Relaxed surfaces of B39GeAs37Te (P3)

Miller indices refer to the conventional cell with roughly a = 12.2 Å, c = 8.3 Å. A slab's termination, or an adsorbate's site, needn't be the most stable one. Unless it was free, the lattice is the bulk crystal's, which may come from another functional.

A (10-10) slab (37 As, 39 B, 1 Ge and 1 Te atoms), relaxed in r2SCAN with the first 30 atoms held:
78
Lattice="8.3096 0 0 0 12.2325 0 0 0 25.1189" pbc="T T F"
As 3.465 7.522 10.655
B 5.543 7.523 10.66
As 0.694 0.469 10.94
B 2.767 0.473 10.937
As 6.231 5.642 11.189
B 8.307 5.643 11.193
As 3.47 10.821 11.463
B 5.533 10.818 11.473
B 2.758 3.749 11.719
As 0.685 3.762 11.732
As 6.226 8.946 12.003
B 8.304 8.944 12.015
As 3.47 1.885 12.283
B 5.533 1.878 12.276
As 0.696 7.062 12.542
B 2.769 7.054 12.552
Ge 6.229 0 12.825
B 8.306 0 12.825
As 3.467 5.164 13.056
B 5.549 5.171 13.097
As 0.694 10.366 13.361
B 2.767 10.362 13.359
As 6.221 3.282 13.619
B 8.294 3.274 13.626
As 3.472 8.493 13.88
B 5.549 8.482 13.913
As 0.694 1.398 14.173
B 2.767 1.398 14.178
B 0.021 6.59 14.441
As 6.26 6.6 14.428
As 6.29 1.803 7.169
As 0.638 11.685 7.525
B 8.173 1.325 7.595
As 6.245 4.335 7.766
As 3.403 9.816 8.104
B 2.589 11.679 8.092
B 8.128 4.565 8.303
As 0.807 2.843 8.463
As 6.129 7.941 8.623
B 5.361 9.833 8.641
B 2.74 2.765 8.777
As 3.539 0.967 8.986
B 5.601 1.004 9.011
B 8.072 7.983 9.104
As 0.663 6.158 9.213
As 6.265 11.352 9.541
B 2.648 6.061 9.564
B 0.009 11.31 9.552
B 5.605 4.225 9.808
As 3.532 4.275 9.769
As 0.694 9.439 10.096
B 2.753 9.403 10.107
B 8.286 2.334 10.441
As 6.224 2.358 10.42
B 5.475 11.748 14.713
As 3.397 11.754 14.737
B 2.757 4.639 14.942
As 0.702 4.709 14.957
As 6.272 9.878 15.246
B 0.02 9.87 15.266
As 3.489 2.808 15.52
B 5.543 2.804 15.54
B 2.736 8.116 15.771
As 0.646 7.973 15.907
As 6.253 0.937 16.054
B 8.301 0.886 16.064
B 5.545 5.727 16.079
B 8.214 3.837 16.579
Te 3.424 6.098 16.61
As 0.551 11.251 16.709
B 2.569 11.292 16.657
B 5.185 10.336 16.862
B 2.635 1.979 17.139
As 6.265 4.151 17.081
As 3.415 9.487 17.203
B 5.176 11.997 17.259
As 0.676 2.278 17.595
As 3.433 0.387 18.063

A (01-11) slab (74 As, 78 B, 2 Ge and 2 Te atoms), relaxed in r2SCAN with the first 59 atoms held:
156
Lattice="12.2325 0 0 6.1162 13.4639 0 0 0 26.968" pbc="T T F"
As 13.664 12.179 11.129
As 13.644 3.212 11.166
As 7.52 7.693 11.162
B 5.178 1.923 11.287
B 11.3 6.409 11.303
B 5.173 10.901 11.28
As 10.324 11.53 11.639
As 10.348 2.568 11.672
As 4.238 7.047 11.669
B 1.871 1.288 11.784
B 8.003 5.779 11.789
B 14.128 10.268 11.81
As 7.069 1.958 12.147
As 13.185 6.389 12.172
As 7.051 10.893 12.163
B 10.834 0.643 12.289
B 4.71 5.125 12.302
B 10.811 9.622 12.317
B 7.633 0.05 12.701
As 3.739 1.313 12.659
As 9.878 5.759 12.673
As 16.009 10.259 12.675
B 13.647 4.479 12.795
B 7.525 8.975 12.794
As 0.473 0.644 13.181
As 6.591 5.133 13.17
As 12.709 9.578 13.169
B 10.212 12.828 13.239
B 10.354 3.847 13.291
B 4.235 8.33 13.3
As 9.449 0.01 13.681
As 3.286 4.489 13.668
As 9.402 8.97 13.686
B 7.062 3.211 13.81
B 13.176 7.665 13.805
B 7.033 12.176 13.792
Ge 12.232 3.844 14.178
As 6.116 8.333 14.179
Te 12.232 12.824 14.182
B 3.75 2.568 14.315
B 9.887 7.048 14.303
B 15.996 11.537 14.307
As 8.95 3.214 14.662
As 15.06 7.685 14.68
As 8.898 12.176 14.693
B 12.696 1.919 14.803
B 6.589 6.411 14.806
B 12.736 10.76 14.861
As 5.633 2.602 15.191
As 11.763 7.04 15.198
As 5.64 11.539 15.19
B 9.414 1.298 15.311
B 3.289 5.762 15.311
B 9.407 10.259 15.31
As 2.329 1.916 15.681
As 8.471 6.411 15.679
As 14.614 10.878 15.711
B 12.232 5.126 15.812
B 6.116 9.615 15.813
As 8.934 3.735 7.135
As 15.187 8.266 7.1
As 8.994 12.743 7.073
Te 12.544 7.562 7.353
As 6.483 3.03 7.454
Ge 6.7 11.861 7.792
B 13.147 3.463 7.934
B 7.023 7.966 7.939
B 13.169 12.57 7.904
As 2.821 2.742 8.038
As 15.085 11.753 8.014
B 9.779 2.244 8.119
B 3.677 6.729 8.133
As 8.926 7.218 8.061
B 9.812 11.254 8.081
B 6.685 9.716 8.241
B 6.725 0.857 8.263
B 12.839 5.228 8.315
As 11.753 2.004 8.538
As 5.65 6.476 8.54
As 11.78 11.051 8.535
B 3.187 0.714 8.703
B 9.293 5.178 8.71
B 15.394 9.711 8.699
As 8.487 1.205 9.241
B 6.185 4.363 9.166
B 12.266 9.009 9.222
As 8.514 10.204 9.221
B 6.141 13.421 9.207
As 14.61 5.685 9.251
As 5.134 0.659 9.602
As 11.231 5.12 9.626
As 5.107 9.607 9.611
B 2.894 3.812 9.835
B 8.99 8.302 9.83
B 15.14 12.802 9.815
As 1.882 0.041 10.149
As 7.988 4.523 10.151
As 14.11 9.02 10.153
B 11.731 3.212 10.31
B 5.61 7.7 10.302
B 11.723 12.224 10.309
As 4.763 3.845 10.636
As 10.862 8.344 10.652
As 16.986 12.823 10.651
B 8.475 2.604 10.787
B 14.573 7.091 10.803
B 8.442 11.575 10.793
B 6.137 0.742 15.93
As 11.298 1.29 16.166
As 5.167 5.795 16.174
As 11.271 10.253 16.21
B 2.783 0.02 16.343
B 8.903 4.498 16.327
B 15.026 8.964 16.35
As 8.052 0.653 16.743
As 14.124 5.119 16.701
As 8.018 9.609 16.709
B 5.661 3.865 16.794
B 11.776 8.318 16.8
B 17.886 12.814 16.788
As 10.78 4.481 17.146
As 4.649 0.015 17.201
As 4.671 8.973 17.164
B 2.373 3.19 17.349
B 8.494 7.672 17.358
B 14.603 12.159 17.378
B 11.257 2.594 17.783
As 7.508 3.845 17.769
B 5.144 7.093 17.795
As 13.624 8.294 17.782
B 11.257 11.592 17.803
As 7.498 12.81 17.774
As 4.291 3.22 18.273
As 10.412 7.671 18.273
As 16.53 12.176 18.28
B 8.039 1.856 18.434
B 14.164 6.299 18.415
B 8.033 10.805 18.411
B 5.121 1.373 18.606
B 11.231 5.808 18.573
B 5.124 10.32 18.587
As 13.104 2.733 18.709
As 6.989 7.206 18.713
As 13.096 11.663 18.726
B 0.469 0.738 19.015
B 6.596 5.212 19.022
B 12.713 9.666 19.021
B 11.065 0.412 19.242
B 4.962 4.899 19.249
B 11.08 9.355 19.246
As 9.936 2.047 19.35
As 3.819 6.527 19.345
As 9.932 10.993 19.339
As 12.778 5.348 19.725
As 6.664 9.847 19.74
As 6.664 0.906 19.754

A (10-11) slab (74 As, 78 B, 2 Ge and 2 Te atoms), relaxed in r2SCAN with the first 56 atoms held:
156
Lattice="12.2325 0 0 -6.1162 13.4639 0 0 0 27.1977" pbc="T T F"
B 0.473 0.223 11.313
As -2.329 5.763 11.356
As 10.821 1.07 11.541
B 7.538 8.996 11.502
B 8.482 4.282 11.665
As 5.64 9.835 11.662
B 3.284 13.046 11.803
As 6.6 5.125 11.907
As 7.522 0.432 12.036
B 4.221 8.351 12.008
B 5.171 3.638 12.168
As 2.34 9.193 12.205
B 0 12.393 12.327
As 3.282 4.465 12.375
B 0.943 7.685 12.497
As -1.882 13.246 12.545
B 1.878 2.983 12.663
As -0.935 8.545 12.7
B -3.291 11.751 12.832
Ge 0 3.844 12.872
B -2.331 7.035 12.994
As -5.16 12.644 13.026
B 10.818 2.351 13.158
As 8.025 7.883 13.193
B 5.612 11.196 13.213
As 8.946 3.196 13.376
B 6.59 6.413 13.528
As 3.735 11.994 13.529
B 7.523 1.718 13.668
As 4.684 7.234 13.702
B 2.353 10.473 13.835
As 5.642 2.559 13.883
B 3.274 5.749 14.002
As 0.476 11.331 14.048
B 4.23 1.064 14.182
As 1.398 6.618 14.223
B -0.917 9.82 14.333
As 2.355 1.927 14.372
B 0 5.126 14.506
As -2.782 10.696 14.548
B 0.932 0.441 14.677
As -1.867 5.979 14.724
B -4.096 9.129 14.835
As 11.28 1.29 14.865
B 8.944 4.488 15.004
Te 6.116 10.045 15.055
As 7.062 5.335 15.231
B 3.766 13.258 15.184
As 7.995 0.645 15.384
B 4.599 8.442 15.373
B 5.643 3.843 15.513
As 2.783 9.404 15.567
As 3.762 4.692 15.722
B 0.48 12.611 15.685
B 1.398 7.901 15.851
As -1.404 13.462 15.891
As 4.998 1.833 7.31
As -0.392 11.124 7.288
As 1.401 1.569 7.518
As 0.687 6.418 7.479
As -3.778 10.375 7.685
As 10.215 0.694 7.911
B 3.31 0.909 7.905
As 9.594 5.685 7.856
B 1.617 10.976 7.881
B -1.814 9.793 8.006
B 2.672 6.281 8.074
As 5.081 9.452 8.086
B -0.703 5.063 8.182
B -0.058 0.262 8.28
Te 6.201 5.035 8.259
B 2.49 12.478 8.36
B 7.041 9.056 8.454
B 8.288 4.364 8.632
B 3.568 7.788 8.601
As 6.848 0.291 8.694
B 4.777 3.327 8.803
As 1.938 9.115 8.849
As 2.949 4.364 8.96
B 0.482 7.661 9.143
B -0.563 12.229 9.074
B 1.489 2.832 9.24
As -2.425 12.984 9.281
As -1.403 8.381 9.373
As -0.411 3.572 9.464
B -3.824 11.522 9.494
B 10.387 2.015 9.722
B -2.804 6.874 9.659
As 6.525 12.325 9.654
As 7.553 7.702 9.862
B 5.104 10.804 9.864
As 8.54 2.935 10.009
B 6.127 6.26 10.226
As 3.224 11.748 10.186
B 7.046 1.514 10.331
As 4.217 7.05 10.407
As 5.193 2.361 10.572
B 1.875 10.273 10.562
B 2.849 5.549 10.708
As -0.018 11.121 10.73
As 0.95 6.454 10.832
B 3.754 0.873 10.86
As 1.901 1.747 11.008
B -1.427 9.645 11.028
B -0.452 4.928 11.121
As -3.307 10.477 11.205
B 2.351 3.22 15.983
As -0.477 8.782 16.105
As 0.472 4.072 16.216
B -2.834 11.959 16.195
B -1.893 7.257 16.381
As -4.673 12.873 16.381
B -0.939 2.582 16.463
As 8.455 8.115 16.586
As 9.418 3.395 16.689
B 6.114 11.437 16.741
B 7.055 6.622 16.849
As 4.217 12.19 16.883
B 8.08 1.865 17.059
As 5.144 7.424 17.115
B 2.821 10.691 17.221
As 6.179 2.762 17.292
B 3.74 5.943 17.384
B 4.732 1.298 17.549
As 0.934 11.562 17.453
As 1.865 6.797 17.596
As 2.873 2.167 17.705
B -0.5 10.067 17.785
B 0.471 5.305 17.886
B 1.481 0.727 17.973
As -2.41 10.852 17.964
As -0.401 1.473 18.133
As -1.42 6.094 18.09
B -3.874 9.359 18.272
B 9.383 4.586 18.362
B 4.887 8.998 18.359
As 6.427 10.324 18.5
B 5.964 4.344 18.581
As 7.592 5.633 18.615
B 4.639 13.246 18.594
B 0.832 13.117 18.795
As 8.722 0.827 18.871
B 1.66 8.332 18.858
B 2.68 3.665 19.013
As 3.175 9.683 19.103
B 6.029 12.246 19.25
B -2.59 12.433 19.181
As 4.19 5.019 19.289
B -1.707 7.655 19.324
As 5.099 0.332 19.44
B -0.625 2.974 19.438
Ge -0.111 8.986 19.595
As 0.896 4.327 19.762
As -4.422 13.196 19.806
As -3.586 7.968 19.858
As 9.71 3.256 19.998

A (0001) slab (74 As, 78 B, 2 Ge and 2 Te atoms), relaxed in r2SCAN with the first 52 atoms held:
156
Lattice="12.2325 0 0 -6.1162 10.5936 0 0 0 28.818" pbc="T T F"
B 0.504 5.02 12.632
B -2.021 7.647 12.632
B 1.517 8.52 12.632
B 5.178 0.273 12.675
B 8.483 1.106 12.664
B -0.473 1.887 12.674
B 2.832 2.694 12.664
B 6.116 3.531 12.674
B 9.407 4.348 12.675
B 3.763 5.973 12.675
B 7.033 6.794 12.664
B 4.718 9.241 12.674
B -4.246 10.059 12.674
As 10.348 0.542 13.376
As 1.412 1.361 13.376
As 4.711 2.17 13.372
As 7.998 2.995 13.372
As -0.956 3.766 13.378
As 2.382 4.588 13.373
As 5.64 5.429 13.372
As -3.334 6.237 13.373
Te 0 7.062 13.371
As 3.333 7.883 13.378
As 6.589 8.691 13.376
As -2.377 9.539 13.378
As 0.952 10.362 13.373
B 10.354 0.549 15.44
B 1.414 1.352 15.44
B 6.58 8.693 15.44
B 4.71 2.165 15.45
B 8.003 2.997 15.45
B -0.932 3.792 15.456
B 2.35 4.614 15.455
B 5.636 5.432 15.45
B -3.295 6.252 15.455
B 3.298 7.89 15.456
B -2.366 9.505 15.456
B 0.946 10.322 15.455
B 0 7.062 15.603
Ge 0 0 16.136
As 3.286 0.822 16.133
As 6.591 1.636 16.138
As 9.878 2.435 16.133
As 0.953 3.24 16.128
As 4.238 4.068 16.138
As 7.52 4.89 16.138
As 5.185 7.337 16.133
As -3.787 8.148 16.128
As 2.834 9.799 16.128
As -1.428 5.68 16.167
As 1.912 6.517 16.167
As -0.483 8.991 16.167
B 4.714 2.176 7.412
B 7.991 2.995 7.412
B -0.932 3.795 7.395
B 2.362 4.633 7.4
B 5.643 5.423 7.412
B -3.285 6.232 7.4
B 0 7.062 7.413
B 3.296 7.889 7.395
B -2.364 9.503 7.395
B 0.923 10.322 7.4
B 10.332 0.554 7.469
B 1.43 1.369 7.469
B 6.587 8.671 7.469
Ge 0 0 7.7
As 3.317 0.815 7.773
As 6.591 1.631 7.758
As 9.868 2.465 7.773
As 0.955 3.28 7.754
As 4.234 4.07 7.758
As 7.524 4.892 7.758
As -1.404 5.694 7.756
As 1.887 6.53 7.756
As 5.163 7.314 7.773
As -3.753 8.126 7.754
As -0.483 8.963 7.756
As 2.798 9.781 7.754
B 0 0 9.918
B 3.289 0.813 9.932
B 6.587 1.633 9.921
B 9.884 2.443 9.932
B 0.947 3.236 9.912
B 4.236 4.073 9.921
B 7.525 4.889 9.921
B -1.416 5.697 9.916
B 1.891 6.519 9.916
B 5.175 7.339 9.932
B -3.787 8.156 9.912
B -0.474 8.972 9.916
B 2.841 9.795 9.912
As 5.175 0.275 10.589
As 8.469 1.093 10.589
As -0.469 1.891 10.592
As 2.829 2.713 10.589
As 6.116 3.531 10.59
As 9.407 4.344 10.589
As 0.476 5.14 10.558
As 3.767 5.975 10.589
As 7.051 6.787 10.589
As -1.903 7.611 10.558
As 1.427 8.436 10.558
As 4.714 9.242 10.592
As -4.244 10.055 10.592
B 0 0 18.246
B 3.291 0.818 18.215
B 6.593 1.628 18.218
B 9.879 2.441 18.215
B 0.942 3.26 18.209
B 4.23 4.07 18.218
B 7.526 4.895 18.218
B -1.411 5.694 18.226
B 1.89 6.524 18.226
B 5.179 7.335 18.215
B -3.764 8.148 18.209
B -0.479 8.968 18.226
B 2.822 9.78 18.209
As 5.171 0.277 18.896
As 8.471 1.084 18.898
As -0.469 1.893 18.891
As 2.82 2.715 18.898
As 6.116 3.531 18.892
As 9.407 4.34 18.896
As 0.478 5.159 18.889
As 3.77 5.977 18.896
As 7.058 6.794 18.898
As -1.888 7.6 18.889
As 1.409 8.429 18.889
As 4.711 9.241 18.891
As -4.242 10.053 18.891
B 5.21 0.271 21.002
B 8.469 1.081 20.986
B -0.47 1.876 21.031
B 2.818 2.719 20.986
B 6.116 3.531 21.015
B 9.393 4.376 21.002
B 0.518 5.086 20.957
B 3.746 5.946 21.002
B 7.062 6.794 20.986
B -1.97 7.602 20.957
B 1.453 8.499 20.957
B 4.727 9.249 21.031
B -4.257 10.063 21.031
As -0.949 3.79 21.504
As 3.309 7.877 21.504
As -2.36 9.521 21.504
As 10.345 0.54 21.643
As 1.412 1.364 21.643
As 4.701 2.167 21.566
As 8.006 2.988 21.566
As 5.642 5.44 21.566
As 6.592 8.689 21.643
As 2.361 4.591 21.73
As -3.321 6.254 21.73
As 0.96 10.343 21.73
Te 0 7.062 21.946

A (11-20) slab (74 As, 78 B, 2 Ge and 2 Te atoms), relaxed in r2SCAN with the first 72 atoms held:
156
Lattice="8.3096 0 0 0 21.1873 0 0 0 27.8663" pbc="T T F"
As 0.685 3.804 11.347
B 2.758 3.8 11.329
As 3.467 10.825 11.365
B 5.549 10.866 11.358
As 6.221 17.947 11.365
B 8.294 17.951 11.355
As 6.231 5.704 11.816
B 8.307 5.703 11.821
As 0.665 12.748 11.844
As 3.47 19.826 11.824
B 5.533 19.835 11.827
B 2.725 12.667 11.929
As 0.694 0.536 12.279
B 2.767 0.534 12.283
As 3.465 7.599 12.294
B 5.543 7.597 12.299
B 0.021 14.672 12.308
As 6.26 14.67 12.324
As 6.221 2.445 12.742
B 8.294 2.435 12.743
As 0.685 9.501 12.767
B 2.758 9.488 12.779
As 3.467 16.6 12.794
B 5.549 16.573 12.762
B 5.549 4.342 13.233
As 3.467 4.356 13.194
As 6.221 11.388 13.246
As 0.685 18.476 13.24
B 2.758 18.493 13.245
B 8.294 11.395 13.255
B 2.769 6.245 13.703
As 0.696 6.257 13.698
As 3.472 13.304 13.745
B 5.549 13.297 13.711
As 6.226 20.365 13.699
B 8.304 20.378 13.701
As 3.472 1.055 14.151
B 5.549 1.089 14.162
As 6.226 8.159 14.174
B 8.304 8.15 14.183
As 0.696 15.213 14.188
B 2.769 15.215 14.176
B 2.725 2.946 14.508
As 0.665 2.98 14.62
As 3.47 10.052 14.644
B 8.307 17.116 14.647
B 5.533 10.045 14.65
As 6.231 17.119 14.65
B 0.021 4.899 15.107
As 6.26 4.914 15.1
As 0.694 11.942 15.131
B 2.767 11.947 15.131
As 3.465 19.018 15.123
B 5.543 19.023 15.122
As 3.472 6.828 15.573
B 5.549 6.802 15.596
B 8.304 13.846 15.585
As 6.226 13.85 15.597
As 0.696 20.904 15.583
B 2.769 20.915 15.591
As 6.26 1.603 16.045
B 5.543 15.755 16.048
B 0.021 1.616 16.055
As 0.694 8.709 16.059
B 2.767 8.706 16.056
As 3.465 15.758 16.052
Te 3.465 3.531 16.529
B 5.696 3.531 16.529
Ge 6.229 10.594 16.529
B 8.306 10.594 16.529
As 0.69 17.656 16.529
B 2.767 17.656 16.529
As 6.189 0.797 7.023
As 3.392 2.681 7.417
B 7.867 0.163 7.906
B 5.338 2.403 7.909
As 0.64 4.587 7.898
As 6.216 18.757 8.011
B 5.187 20.486 7.969
B 2.599 4.294 8.373
As 6.193 6.502 8.364
B 7.897 19.712 8.36
As 3.341 20.626 8.511
As 3.427 8.374 8.835
As 6.118 15.438 8.769
B 8.147 6.197 8.85
B 2.762 1.341 8.97
As 0.709 1.371 9.018
B 5.385 8.1 9.326
As 0.656 10.253 9.297
As 3.425 17.36 9.286
As 6.234 3.295 9.463
B 8.297 3.254 9.452
B 7.819 15.634 9.502
B 5.517 17.455 9.483
B 2.604 9.968 9.784
As 6.22 12.149 9.778
As 3.475 5.187 9.93
B 5.539 5.176 9.922
B 2.818 19.251 9.939
As 0.746 19.289 9.962
B 8.158 11.858 10.236
Te 3.409 14.03 10.204
B 0.024 0.003 10.428
As 0.709 7.08 10.418
B 2.77 7.063 10.409
B 5.689 14.054 10.44
Ge 6.27 0.065 10.58
As 3.44 1.907 10.86
B 5.493 1.935 10.852
As 6.249 8.983 10.898
B 8.308 8.956 10.886
As 0.752 16.066 10.945
B 2.834 16.127 10.856
As 0.671 5.49 17.009
As 3.478 12.482 17.015
B 5.532 12.498 16.97
B 0.034 19.576 17.039
As 6.258 19.575 17.042
B 2.727 5.582 17.055
B 5.41 0.191 17.199
As 0.699 14.393 17.431
B 2.752 14.37 17.399
As 6.231 7.384 17.493
B 8.291 7.369 17.478
As 3.43 0.256 17.555
B 2.497 2.002 17.714
B 5.533 9.256 17.95
B 0.074 16.279 17.943
B 8.127 3.968 17.986
As 3.485 9.263 17.958
As 6.321 16.331 17.964
As 0.551 2.073 18.08
B 5.48 18.12 18.162
B 5.362 5.86 18.444
B 2.785 11.141 18.439
As 0.734 11.181 18.426
As 3.502 18.184 18.481
B 2.481 19.92 18.541
As 6.18 3.99 18.555
B 2.571 7.779 18.929
As 6.317 13.043 18.904
B 0.068 13.085 18.887
As 3.401 5.914 19.04
B 5.514 14.844 18.998
As 0.607 19.866 19.031
As 3.573 14.925 19.344
B 8.136 9.685 19.397
B 2.609 16.661 19.436
As 0.617 7.803 19.482
B 5.381 11.562 19.88
As 6.19 9.704 19.979
As 0.716 16.546 19.953
B 2.626 13.447 20.293
As 3.424 11.589 20.446
As 0.747 13.957 20.692
